Relaxed structures from a DFT study of an adlayer of OH on Ir(111)

They can include metastable forms and reference structures, such as a clean host or a free molecule. Learned potentials proposed many of the starting structures, and made any amorphous part.

A slab (HIr96O), relaxed in rev-vdW-DF2 with the first 64 atoms held:
98
Lattice="10.9144 0 0 -5.4572 9.4522 0 0 0 27.5" pbc="T T F"
Ir 1.364 0.788 6
Ir 4.093 0.788 6
Ir 6.822 0.788 6
Ir 9.55 0.788 6
Ir 0 3.151 6
Ir 2.729 3.151 6
Ir 5.457 3.151 6
Ir 8.186 3.151 6
Ir -1.364 5.514 6
Ir 1.364 5.514 6
Ir 4.093 5.514 6
Ir 6.822 5.514 6
Ir -2.729 7.877 6
Ir 0 7.877 6
Ir 2.729 7.877 6
Ir 5.457 7.877 6
Ir 0 0 8.228
Ir 2.729 0 8.228
Ir 5.457 0 8.228
Ir 8.186 0 8.228
Ir -1.364 2.363 8.228
Ir 1.364 2.363 8.228
Ir 4.093 2.363 8.228
Ir 6.822 2.363 8.228
Ir -2.729 4.726 8.228
Ir 0 4.726 8.228
Ir 2.729 4.726 8.228
Ir 5.457 4.726 8.228
Ir -4.093 7.089 8.228
Ir -1.364 7.089 8.228
Ir 1.364 7.089 8.228
Ir 4.093 7.089 8.228
Ir 0 1.575 10.456
Ir 2.729 1.575 10.456
Ir 5.457 1.575 10.456
Ir 8.186 1.575 10.456
Ir -1.364 3.938 10.456
Ir 1.364 3.938 10.456
Ir 4.093 3.938 10.456
Ir 6.822 3.938 10.456
Ir -2.729 6.301 10.456
Ir 0 6.301 10.456
Ir 2.729 6.301 10.456
Ir 5.457 6.301 10.456
Ir -4.093 8.665 10.456
Ir -1.364 8.665 10.456
Ir 1.364 8.665 10.456
Ir 4.093 8.665 10.456
Ir 1.364 0.788 12.684
Ir 4.093 0.788 12.684
Ir 6.822 0.788 12.684
Ir 9.55 0.788 12.684
Ir 0 3.151 12.684
Ir 2.729 3.151 12.684
Ir 5.457 3.151 12.684
Ir 8.186 3.151 12.684
Ir -1.364 5.514 12.684
Ir 1.364 5.514 12.684
Ir 4.093 5.514 12.684
Ir 6.822 5.514 12.684
Ir -2.729 7.877 12.684
Ir 0 7.877 12.684
Ir 2.729 7.877 12.684
Ir 5.457 7.877 12.684
Ir 2.723 0.004 14.893
Ir 5.456 0.001 14.886
Ir 1.361 2.365 14.901
Ir 4.086 2.366 14.893
Ir 6.823 2.361 14.9
Ir 9.55 2.358 14.904
Ir -2.722 4.723 14.897
Ir 0.004 4.729 14.904
Ir 5.46 4.721 14.895
Ir 2.732 4.752 14.947
Ir -4.087 7.09 14.895
Ir -1.362 7.089 14.9
Ir 1.376 7.085 14.91
Ir 4.099 7.086 14.89
Ir 2.738 9.444 14.91
Ir 5.436 9.437 14.946
Ir 1.308 8.697 17.049
Ir 0.005 1.575 17.089
Ir 2.733 1.573 17.08
Ir 5.457 1.576 17.08
Ir 8.189 1.581 17.088
Ir -1.349 3.929 17.086
Ir 1.368 3.934 17.089
Ir 4.112 3.918 17.081
Ir 6.837 3.921 17.084
Ir -2.706 6.297 17.084
Ir -0.003 6.296 17.088
Ir 2.762 6.292 17.14
Ir 5.529 6.26 17.058
Ir 4.118 8.64 17.14
Ir -4.066 8.658 17.081
Ir -1.365 8.664 17.08
O 3.434 7.47 18.81
H 2.671 7.907 19.245

A slab (HIr96O), relaxed in rev-vdW-DF2 with the first 64 atoms held:
98
Lattice="10.9144 0 0 -5.4572 9.4522 0 0 0 27.5" pbc="T T F"
Ir 1.364 0.788 6
Ir 4.093 0.788 6
Ir 6.822 0.788 6
Ir 9.55 0.788 6
Ir 0 3.151 6
Ir 2.729 3.151 6
Ir 5.457 3.151 6
Ir 8.186 3.151 6
Ir -1.364 5.514 6
Ir 1.364 5.514 6
Ir 4.093 5.514 6
Ir 6.822 5.514 6
Ir -2.729 7.877 6
Ir 0 7.877 6
Ir 2.729 7.877 6
Ir 5.457 7.877 6
Ir 0 0 8.228
Ir 2.729 0 8.228
Ir 5.457 0 8.228
Ir 8.186 0 8.228
Ir -1.364 2.363 8.228
Ir 1.364 2.363 8.228
Ir 4.093 2.363 8.228
Ir 6.822 2.363 8.228
Ir -2.729 4.726 8.228
Ir 0 4.726 8.228
Ir 2.729 4.726 8.228
Ir 5.457 4.726 8.228
Ir -4.093 7.089 8.228
Ir -1.364 7.089 8.228
Ir 1.364 7.089 8.228
Ir 4.093 7.089 8.228
Ir 0 1.575 10.456
Ir 2.729 1.575 10.456
Ir 5.457 1.575 10.456
Ir 8.186 1.575 10.456
Ir -1.364 3.938 10.456
Ir 1.364 3.938 10.456
Ir 4.093 3.938 10.456
Ir 6.822 3.938 10.456
Ir -2.729 6.301 10.456
Ir 0 6.301 10.456
Ir 2.729 6.301 10.456
Ir 5.457 6.301 10.456
Ir -4.093 8.665 10.456
Ir -1.364 8.665 10.456
Ir 1.364 8.665 10.456
Ir 4.093 8.665 10.456
Ir 1.364 0.788 12.684
Ir 4.093 0.788 12.684
Ir 6.822 0.788 12.684
Ir 9.55 0.788 12.684
Ir 0 3.151 12.684
Ir 2.729 3.151 12.684
Ir 5.457 3.151 12.684
Ir 8.186 3.151 12.684
Ir -1.364 5.514 12.684
Ir 1.364 5.514 12.684
Ir 4.093 5.514 12.684
Ir 6.822 5.514 12.684
Ir -2.729 7.877 12.684
Ir 0 7.877 12.684
Ir 2.729 7.877 12.684
Ir 5.457 7.877 12.684
Ir 0.002 0 14.896
Ir 8.194 0 14.894
Ir -1.357 2.378 14.933
Ir 1.365 2.362 14.9
Ir 4.097 2.36 14.899
Ir 6.829 2.361 14.897
Ir -2.701 4.71 14.943
Ir -0.006 4.715 14.926
Ir 2.731 4.724 14.898
Ir 5.466 4.725 14.898
Ir -4.087 7.082 14.898
Ir -1.359 7.084 14.898
Ir 1.367 7.083 14.896
Ir 4.097 7.087 14.895
Ir 0.004 9.45 14.898
Ir -2.724 9.45 14.899
Ir 0.028 1.543 17.079
Ir 8.178 1.547 17.077
Ir 2.741 1.568 17.083
Ir 5.467 1.566 17.083
Ir 1.405 3.931 17.076
Ir 4.104 3.931 17.083
Ir 6.8 3.925 17.079
Ir -2.729 6.326 17.079
Ir 0.021 6.318 17.074
Ir 2.74 6.295 17.08
Ir 5.463 6.298 17.079
Ir -4.082 8.659 17.084
Ir -1.353 8.66 17.082
Ir 1.377 8.657 17.084
Ir 4.103 8.657 17.079
Ir -1.369 3.932 17.178
O -1.285 3.991 19.143
H -1.874 3.301 19.51

A slab (HIr96O), relaxed in rev-vdW-DF2 with the first 64 atoms held:
98
Lattice="10.9144 0 0 -5.4572 9.4522 0 0 0 27.5" pbc="T T F"
Ir 1.364 0.788 6
Ir 4.093 0.788 6
Ir 6.822 0.788 6
Ir 9.55 0.788 6
Ir 0 3.151 6
Ir 2.729 3.151 6
Ir 5.457 3.151 6
Ir 8.186 3.151 6
Ir -1.364 5.514 6
Ir 1.364 5.514 6
Ir 4.093 5.514 6
Ir 6.822 5.514 6
Ir -2.729 7.877 6
Ir 0 7.877 6
Ir 2.729 7.877 6
Ir 5.457 7.877 6
Ir 0 0 8.228
Ir 2.729 0 8.228
Ir 5.457 0 8.228
Ir 8.186 0 8.228
Ir -1.364 2.363 8.228
Ir 1.364 2.363 8.228
Ir 4.093 2.363 8.228
Ir 6.822 2.363 8.228
Ir -2.729 4.726 8.228
Ir 0 4.726 8.228
Ir 2.729 4.726 8.228
Ir 5.457 4.726 8.228
Ir -4.093 7.089 8.228
Ir -1.364 7.089 8.228
Ir 1.364 7.089 8.228
Ir 4.093 7.089 8.228
Ir 0 1.575 10.456
Ir 2.729 1.575 10.456
Ir 5.457 1.575 10.456
Ir 8.186 1.575 10.456
Ir -1.364 3.938 10.456
Ir 1.364 3.938 10.456
Ir 4.093 3.938 10.456
Ir 6.822 3.938 10.456
Ir -2.729 6.301 10.456
Ir 0 6.301 10.456
Ir 2.729 6.301 10.456
Ir 5.457 6.301 10.456
Ir -4.093 8.665 10.456
Ir -1.364 8.665 10.456
Ir 1.364 8.665 10.456
Ir 4.093 8.665 10.456
Ir 1.364 0.788 12.684
Ir 4.093 0.788 12.684
Ir 6.822 0.788 12.684
Ir 9.55 0.788 12.684
Ir 0 3.151 12.684
Ir 2.729 3.151 12.684
Ir 5.457 3.151 12.684
Ir 8.186 3.151 12.684
Ir -1.364 5.514 12.684
Ir 1.364 5.514 12.684
Ir 4.093 5.514 12.684
Ir 6.822 5.514 12.684
Ir -2.729 7.877 12.684
Ir 0 7.877 12.684
Ir 2.729 7.877 12.684
Ir 5.457 7.877 12.684
Ir 1.344 2.345 14.943
Ir 6.851 2.346 14.943
Ir -1.361 2.359 14.894
Ir 4.097 2.363 14.893
Ir -2.726 4.726 14.895
Ir 0.002 4.724 14.898
Ir 2.732 4.724 14.888
Ir 5.459 4.722 14.893
Ir -4.088 7.087 14.898
Ir -1.36 7.087 14.897
Ir 1.367 7.088 14.898
Ir 4.098 7.116 14.943
Ir -2.724 9.449 14.898
Ir 0.002 9.449 14.895
Ir -5.455 9.451 14.892
Ir 2.734 9.451 14.894
Ir 0.057 1.595 17.103
Ir 2.758 1.57 17.082
Ir 5.451 1.568 17.082
Ir 8.148 1.597 17.108
Ir 1.381 3.944 17.081
Ir 4.098 3.935 17.077
Ir 6.824 3.947 17.082
Ir -1.355 3.967 17.076
Ir -2.719 6.293 17.086
Ir 0.013 6.294 17.085
Ir 2.732 6.283 17.081
Ir 5.477 6.278 17.082
Ir -4.05 8.64 17.075
Ir 1.344 8.642 17.076
Ir 4.104 8.603 17.103
Ir -1.352 8.659 17.086
O 9.556 0.785 18.583
H 9.544 0.799 19.559

A slab (H4Ir96O4), relaxed in rev-vdW-DF2 with the first 64 atoms held:
104
Lattice="10.9144 0 0 -5.4572 9.4522 0 0 0 27.5" pbc="T T F"
Ir 1.364 0.788 6
Ir 4.093 0.788 6
Ir 6.822 0.788 6
Ir 9.55 0.788 6
Ir 0 3.151 6
Ir 2.729 3.151 6
Ir 5.457 3.151 6
Ir 8.186 3.151 6
Ir -1.364 5.514 6
Ir 1.364 5.514 6
Ir 4.093 5.514 6
Ir 6.822 5.514 6
Ir -2.729 7.877 6
Ir 0 7.877 6
Ir 2.729 7.877 6
Ir 5.457 7.877 6
Ir 0 0 8.228
Ir 2.729 0 8.228
Ir 5.457 0 8.228
Ir 8.186 0 8.228
Ir -1.364 2.363 8.228
Ir 1.364 2.363 8.228
Ir 4.093 2.363 8.228
Ir 6.822 2.363 8.228
Ir -2.729 4.726 8.228
Ir 0 4.726 8.228
Ir 2.729 4.726 8.228
Ir 5.457 4.726 8.228
Ir -4.093 7.089 8.228
Ir -1.364 7.089 8.228
Ir 1.364 7.089 8.228
Ir 4.093 7.089 8.228
Ir 0 1.575 10.456
Ir 2.729 1.575 10.456
Ir 5.457 1.575 10.456
Ir 8.186 1.575 10.456
Ir -1.364 3.938 10.456
Ir 1.364 3.938 10.456
Ir 4.093 3.938 10.456
Ir 6.822 3.938 10.456
Ir -2.729 6.301 10.456
Ir 0 6.301 10.456
Ir 2.729 6.301 10.456
Ir 5.457 6.301 10.456
Ir -4.093 8.665 10.456
Ir -1.364 8.665 10.456
Ir 1.364 8.665 10.456
Ir 4.093 8.665 10.456
Ir 1.364 0.788 12.684
Ir 4.093 0.788 12.684
Ir 6.822 0.788 12.684
Ir 9.55 0.788 12.684
Ir 0 3.151 12.684
Ir 2.729 3.151 12.684
Ir 5.457 3.151 12.684
Ir 8.186 3.151 12.684
Ir -1.364 5.514 12.684
Ir 1.364 5.514 12.684
Ir 4.093 5.514 12.684
Ir 6.822 5.514 12.684
Ir -2.729 7.877 12.684
Ir 0 7.877 12.684
Ir 2.729 7.877 12.684
Ir 5.457 7.877 12.684
Ir 1.346 2.337 14.926
Ir -1.363 2.361 14.883
Ir 4.097 2.351 14.899
Ir -2.728 4.725 14.875
Ir 0.008 4.726 14.886
Ir 2.735 4.717 14.879
Ir 5.462 4.718 14.876
Ir -4.094 7.09 14.897
Ir -1.377 7.078 14.915
Ir 1.37 7.091 14.888
Ir 4.111 7.091 14.924
Ir -2.744 9.437 14.927
Ir 0.005 9.45 14.886
Ir 2.751 9.45 14.944
Ir 6.848 2.366 14.952
Ir -5.456 9.45 14.951
Ir -1.318 3.982 17.039
Ir -0.003 1.626 17.145
Ir 2.75 1.576 17.079
Ir 5.469 1.566 17.078
Ir 8.204 1.597 17.139
Ir 1.383 3.941 17.073
Ir 4.061 3.907 17.074
Ir 6.83 3.916 17.144
Ir -2.684 6.3 17.128
Ir 0.019 6.306 17.076
Ir 2.722 6.263 17.067
Ir 5.442 6.254 17.108
Ir 1.343 8.645 17.075
Ir 4.077 8.582 17.115
Ir -4.052 8.679 17.14
Ir -1.333 8.657 17.078
O 6.83 5.532 18.447
O 9.535 1.697 18.774
H 9.524 0.779 19.202
O 4.218 8.637 19.202
O -4.178 8.492 19.301
H 5.714 8.459 19.448
H -3.835 7.599 19.514
H 3.543 8.053 19.591

A slab (H4Ir96O4), relaxed in rev-vdW-DF2 with the first 64 atoms held:
104
Lattice="10.9144 0 0 -5.4572 9.4522 0 0 0 27.5" pbc="T T F"
Ir 1.364 0.788 6
Ir 4.093 0.788 6
Ir 6.822 0.788 6
Ir 9.55 0.788 6
Ir 0 3.151 6
Ir 2.729 3.151 6
Ir 5.457 3.151 6
Ir 8.186 3.151 6
Ir -1.364 5.514 6
Ir 1.364 5.514 6
Ir 4.093 5.514 6
Ir 6.822 5.514 6
Ir -2.729 7.877 6
Ir 0 7.877 6
Ir 2.729 7.877 6
Ir 5.457 7.877 6
Ir 0 0 8.228
Ir 2.729 0 8.228
Ir 5.457 0 8.228
Ir 8.186 0 8.228
Ir -1.364 2.363 8.228
Ir 1.364 2.363 8.228
Ir 4.093 2.363 8.228
Ir 6.822 2.363 8.228
Ir -2.729 4.726 8.228
Ir 0 4.726 8.228
Ir 2.729 4.726 8.228
Ir 5.457 4.726 8.228
Ir -4.093 7.089 8.228
Ir -1.364 7.089 8.228
Ir 1.364 7.089 8.228
Ir 4.093 7.089 8.228
Ir 0 1.575 10.456
Ir 2.729 1.575 10.456
Ir 5.457 1.575 10.456
Ir 8.186 1.575 10.456
Ir -1.364 3.938 10.456
Ir 1.364 3.938 10.456
Ir 4.093 3.938 10.456
Ir 6.822 3.938 10.456
Ir -2.729 6.301 10.456
Ir 0 6.301 10.456
Ir 2.729 6.301 10.456
Ir 5.457 6.301 10.456
Ir -4.093 8.665 10.456
Ir -1.364 8.665 10.456
Ir 1.364 8.665 10.456
Ir 4.093 8.665 10.456
Ir 1.364 0.788 12.684
Ir 4.093 0.788 12.684
Ir 6.822 0.788 12.684
Ir 9.55 0.788 12.684
Ir 0 3.151 12.684
Ir 2.729 3.151 12.684
Ir 5.457 3.151 12.684
Ir 8.186 3.151 12.684
Ir -1.364 5.514 12.684
Ir 1.364 5.514 12.684
Ir 4.093 5.514 12.684
Ir 6.822 5.514 12.684
Ir -2.729 7.877 12.684
Ir 0 7.877 12.684
Ir 2.729 7.877 12.684
Ir 5.457 7.877 12.684
Ir 8.213 0 14.948
Ir 4.091 2.345 14.905
Ir 6.851 2.343 14.915
Ir -1.345 2.361 14.878
Ir -2.719 4.737 14.875
Ir 0.014 4.727 14.895
Ir 2.736 4.714 14.88
Ir 5.46 4.72 14.878
Ir -4.09 7.109 14.918
Ir -1.356 7.12 14.929
Ir 1.371 7.091 14.888
Ir 4.097 7.098 14.909
Ir -2.739 9.444 14.911
Ir 0 9.448 14.894
Ir 1.372 2.327 14.965
Ir -5.451 9.451 14.953
Ir 5.534 1.598 17.046
Ir -1.357 4.003 17.044
Ir -0.02 1.638 17.137
Ir 2.751 1.565 17.147
Ir 8.208 1.614 17.15
Ir 1.391 3.942 17.076
Ir 4.104 3.935 17.073
Ir 6.832 3.948 17.067
Ir 5.463 6.231 17.058
Ir -2.709 6.27 17.065
Ir 0.02 6.306 17.083
Ir 2.719 6.26 17.073
Ir -4.115 8.605 17.113
Ir 1.354 8.64 17.078
Ir 4.066 8.576 17.123
Ir -1.352 8.663 17.157
O 3.536 0.461 18.771
O 9.539 1.687 18.768
O -4.037 8.563 19.1
H 2.727 0.004 19.195
H 9.531 0.751 19.179
O 4.194 8.649 19.178
H 5.946 8.557 19.443
H 3.485 8.114 19.578

A slab (H4Ir96O4), relaxed in rev-vdW-DF2 with the first 64 atoms held:
104
Lattice="10.9144 0 0 -5.4572 9.4522 0 0 0 27.5" pbc="T T F"
Ir 1.364 0.788 6
Ir 4.093 0.788 6
Ir 6.822 0.788 6
Ir 9.55 0.788 6
Ir 0 3.151 6
Ir 2.729 3.151 6
Ir 5.457 3.151 6
Ir 8.186 3.151 6
Ir -1.364 5.514 6
Ir 1.364 5.514 6
Ir 4.093 5.514 6
Ir 6.822 5.514 6
Ir -2.729 7.877 6
Ir 0 7.877 6
Ir 2.729 7.877 6
Ir 5.457 7.877 6
Ir 0 0 8.228
Ir 2.729 0 8.228
Ir 5.457 0 8.228
Ir 8.186 0 8.228
Ir -1.364 2.363 8.228
Ir 1.364 2.363 8.228
Ir 4.093 2.363 8.228
Ir 6.822 2.363 8.228
Ir -2.729 4.726 8.228
Ir 0 4.726 8.228
Ir 2.729 4.726 8.228
Ir 5.457 4.726 8.228
Ir -4.093 7.089 8.228
Ir -1.364 7.089 8.228
Ir 1.364 7.089 8.228
Ir 4.093 7.089 8.228
Ir 0 1.575 10.456
Ir 2.729 1.575 10.456
Ir 5.457 1.575 10.456
Ir 8.186 1.575 10.456
Ir -1.364 3.938 10.456
Ir 1.364 3.938 10.456
Ir 4.093 3.938 10.456
Ir 6.822 3.938 10.456
Ir -2.729 6.301 10.456
Ir 0 6.301 10.456
Ir 2.729 6.301 10.456
Ir 5.457 6.301 10.456
Ir -4.093 8.665 10.456
Ir -1.364 8.665 10.456
Ir 1.364 8.665 10.456
Ir 4.093 8.665 10.456
Ir 1.364 0.788 12.684
Ir 4.093 0.788 12.684
Ir 6.822 0.788 12.684
Ir 9.55 0.788 12.684
Ir 0 3.151 12.684
Ir 2.729 3.151 12.684
Ir 5.457 3.151 12.684
Ir 8.186 3.151 12.684
Ir -1.364 5.514 12.684
Ir 1.364 5.514 12.684
Ir 4.093 5.514 12.684
Ir 6.822 5.514 12.684
Ir -2.729 7.877 12.684
Ir 0 7.877 12.684
Ir 2.729 7.877 12.684
Ir 5.457 7.877 12.684
Ir 1.347 2.338 14.921
Ir 4.094 2.345 14.893
Ir 6.847 2.337 14.917
Ir -1.361 2.358 14.875
Ir -2.727 4.736 14.877
Ir 0.003 4.727 14.882
Ir 2.736 4.716 14.876
Ir 5.461 4.72 14.878
Ir -4.091 7.119 14.925
Ir -1.36 7.12 14.934
Ir 1.369 7.09 14.886
Ir 4.098 7.097 14.909
Ir -2.726 9.439 14.947
Ir -0.01 9.442 14.92
Ir 2.754 9.451 14.943
Ir 0.011 -0.001 14.96
Ir -1.362 3.999 17.038
Ir -0.013 1.641 17.138
Ir 2.73 1.618 17.072
Ir 5.476 1.583 17.069
Ir 8.196 1.605 17.146
Ir 1.382 3.94 17.072
Ir 4.101 3.925 17.075
Ir 6.818 3.935 17.072
Ir 5.463 6.232 17.058
Ir -2.728 6.253 17.061
Ir 0.039 6.275 17.073
Ir 2.722 6.258 17.071
Ir -4.088 8.635 17.143
Ir 1.366 8.636 17.068
Ir 4.073 8.572 17.122
Ir -1.337 8.646 17.176
O 9.545 1.679 18.759
O -4.038 8.607 19.109
O -1.365 8.661 19.118
H 9.544 0.746 19.175
O 4.198 8.632 19.175
H 5.948 8.496 19.445
H -2.316 8.623 19.411
H 3.477 8.111 19.572

A slab (H4Ir96O4), relaxed in rev-vdW-DF2 with the first 64 atoms held:
104
Lattice="10.9144 0 0 -5.4572 9.4522 0 0 0 27.5" pbc="T T F"
Ir 1.364 0.788 6
Ir 4.093 0.788 6
Ir 6.822 0.788 6
Ir 9.55 0.788 6
Ir 0 3.151 6
Ir 2.729 3.151 6
Ir 5.457 3.151 6
Ir 8.186 3.151 6
Ir -1.364 5.514 6
Ir 1.364 5.514 6
Ir 4.093 5.514 6
Ir 6.822 5.514 6
Ir -2.729 7.877 6
Ir 0 7.877 6
Ir 2.729 7.877 6
Ir 5.457 7.877 6
Ir 0 0 8.228
Ir 2.729 0 8.228
Ir 5.457 0 8.228
Ir 8.186 0 8.228
Ir -1.364 2.363 8.228
Ir 1.364 2.363 8.228
Ir 4.093 2.363 8.228
Ir 6.822 2.363 8.228
Ir -2.729 4.726 8.228
Ir 0 4.726 8.228
Ir 2.729 4.726 8.228
Ir 5.457 4.726 8.228
Ir -4.093 7.089 8.228
Ir -1.364 7.089 8.228
Ir 1.364 7.089 8.228
Ir 4.093 7.089 8.228
Ir 0 1.575 10.456
Ir 2.729 1.575 10.456
Ir 5.457 1.575 10.456
Ir 8.186 1.575 10.456
Ir -1.364 3.938 10.456
Ir 1.364 3.938 10.456
Ir 4.093 3.938 10.456
Ir 6.822 3.938 10.456
Ir -2.729 6.301 10.456
Ir 0 6.301 10.456
Ir 2.729 6.301 10.456
Ir 5.457 6.301 10.456
Ir -4.093 8.665 10.456
Ir -1.364 8.665 10.456
Ir 1.364 8.665 10.456
Ir 4.093 8.665 10.456
Ir 1.364 0.788 12.684
Ir 4.093 0.788 12.684
Ir 6.822 0.788 12.684
Ir 9.55 0.788 12.684
Ir 0 3.151 12.684
Ir 2.729 3.151 12.684
Ir 5.457 3.151 12.684
Ir 8.186 3.151 12.684
Ir -1.364 5.514 12.684
Ir 1.364 5.514 12.684
Ir 4.093 5.514 12.684
Ir 6.822 5.514 12.684
Ir -2.729 7.877 12.684
Ir 0 7.877 12.684
Ir 2.729 7.877 12.684
Ir 5.457 7.877 12.684
Ir 1.346 2.338 14.917
Ir 4.096 2.34 14.893
Ir 6.848 2.34 14.919
Ir 9.553 2.356 14.877
Ir -2.73 4.729 14.881
Ir 0.01 4.726 14.881
Ir 2.735 4.719 14.877
Ir 5.462 4.722 14.877
Ir -4.091 7.117 14.93
Ir -1.359 7.091 14.889
Ir 1.372 7.105 14.917
Ir 4.097 7.105 14.91
Ir -2.741 9.44 14.92
Ir 0.028 9.44 14.929
Ir -5.45 9.448 14.963
Ir 2.744 9.447 14.965
Ir -1.358 4.002 17.043
Ir -0.008 1.64 17.136
Ir 2.739 1.584 17.071
Ir 5.459 1.584 17.076
Ir 8.207 1.635 17.137
Ir 1.381 3.938 17.067
Ir 4.1 3.913 17.076
Ir 6.819 3.942 17.068
Ir 2.74 6.23 17.06
Ir 5.465 6.229 17.059
Ir -2.705 6.277 17.069
Ir 0.004 6.281 17.07
Ir 4.094 8.569 17.108
Ir -1.356 8.652 17.071
Ir -4.063 8.631 17.18
Ir 1.335 8.641 17.167
O 9.562 1.684 18.747
H 9.567 0.724 19.137
O -4.096 8.582 19.124
O 4.097 8.653 19.123
O 1.487 8.612 19.172
H 3.154 8.458 19.41
H 5.876 8.479 19.417
H 0.833 7.991 19.542

A slab (H6Ir96O6), relaxed in rev-vdW-DF2 with the first 64 atoms held:
108
Lattice="10.9144 0 0 -5.4572 9.4522 0 0 0 27.5" pbc="T T F"
Ir 1.364 0.788 6
Ir 4.093 0.788 6
Ir 6.822 0.788 6
Ir 9.55 0.788 6
Ir 0 3.151 6
Ir 2.729 3.151 6
Ir 5.457 3.151 6
Ir 8.186 3.151 6
Ir -1.364 5.514 6
Ir 1.364 5.514 6
Ir 4.093 5.514 6
Ir 6.822 5.514 6
Ir -2.729 7.877 6
Ir 0 7.877 6
Ir 2.729 7.877 6
Ir 5.457 7.877 6
Ir 0 0 8.228
Ir 2.729 0 8.228
Ir 5.457 0 8.228
Ir 8.186 0 8.228
Ir -1.364 2.363 8.228
Ir 1.364 2.363 8.228
Ir 4.093 2.363 8.228
Ir 6.822 2.363 8.228
Ir -2.729 4.726 8.228
Ir 0 4.726 8.228
Ir 2.729 4.726 8.228
Ir 5.457 4.726 8.228
Ir -4.093 7.089 8.228
Ir -1.364 7.089 8.228
Ir 1.364 7.089 8.228
Ir 4.093 7.089 8.228
Ir 0 1.575 10.456
Ir 2.729 1.575 10.456
Ir 5.457 1.575 10.456
Ir 8.186 1.575 10.456
Ir -1.364 3.938 10.456
Ir 1.364 3.938 10.456
Ir 4.093 3.938 10.456
Ir 6.822 3.938 10.456
Ir -2.729 6.301 10.456
Ir 0 6.301 10.456
Ir 2.729 6.301 10.456
Ir 5.457 6.301 10.456
Ir -4.093 8.665 10.456
Ir -1.364 8.665 10.456
Ir 1.364 8.665 10.456
Ir 4.093 8.665 10.456
Ir 1.364 0.788 12.684
Ir 4.093 0.788 12.684
Ir 6.822 0.788 12.684
Ir 9.55 0.788 12.684
Ir 0 3.151 12.684
Ir 2.729 3.151 12.684
Ir 5.457 3.151 12.684
Ir 8.186 3.151 12.684
Ir -1.364 5.514 12.684
Ir 1.364 5.514 12.684
Ir 4.093 5.514 12.684
Ir 6.822 5.514 12.684
Ir -2.729 7.877 12.684
Ir 0 7.877 12.684
Ir 2.729 7.877 12.684
Ir 5.457 7.877 12.684
Ir 1.369 2.32 14.947
Ir 4.097 2.345 14.877
Ir 6.827 2.32 14.947
Ir 9.554 2.345 14.877
Ir -2.727 4.722 14.866
Ir 0.006 4.72 14.869
Ir 2.73 4.722 14.866
Ir 5.463 4.72 14.869
Ir -4.088 7.117 14.915
Ir -1.358 7.106 14.906
Ir 1.369 7.117 14.915
Ir 4.099 7.106 14.906
Ir -5.446 9.448 14.961
Ir -2.721 9.446 14.965
Ir 0.011 9.448 14.961
Ir 2.737 9.446 14.965
Ir -1.361 3.986 17.036
Ir 4.096 3.986 17.036
Ir -0.008 1.627 17.134
Ir 2.752 1.626 17.134
Ir 5.449 1.627 17.134
Ir 8.209 1.626 17.134
Ir 1.37 3.946 17.061
Ir 6.827 3.946 17.061
Ir -2.725 6.242 17.053
Ir 0.02 6.242 17.053
Ir 2.733 6.242 17.053
Ir 5.477 6.242 17.053
Ir -1.362 8.568 17.12
Ir 4.096 8.568 17.12
Ir -4.091 8.619 17.156
Ir 1.366 8.619 17.156
O 4.106 1.68 18.753
O 9.564 1.68 18.753
H 4.111 0.726 19.149
H 9.569 0.725 19.149
O -4.032 8.562 19.129
O -1.342 8.644 19.146
O 1.425 8.562 19.129
O 4.115 8.644 19.146
H -2.257 8.419 19.46
H 0.508 8.439 19.476
H 3.2 8.419 19.459
H 5.965 8.439 19.476
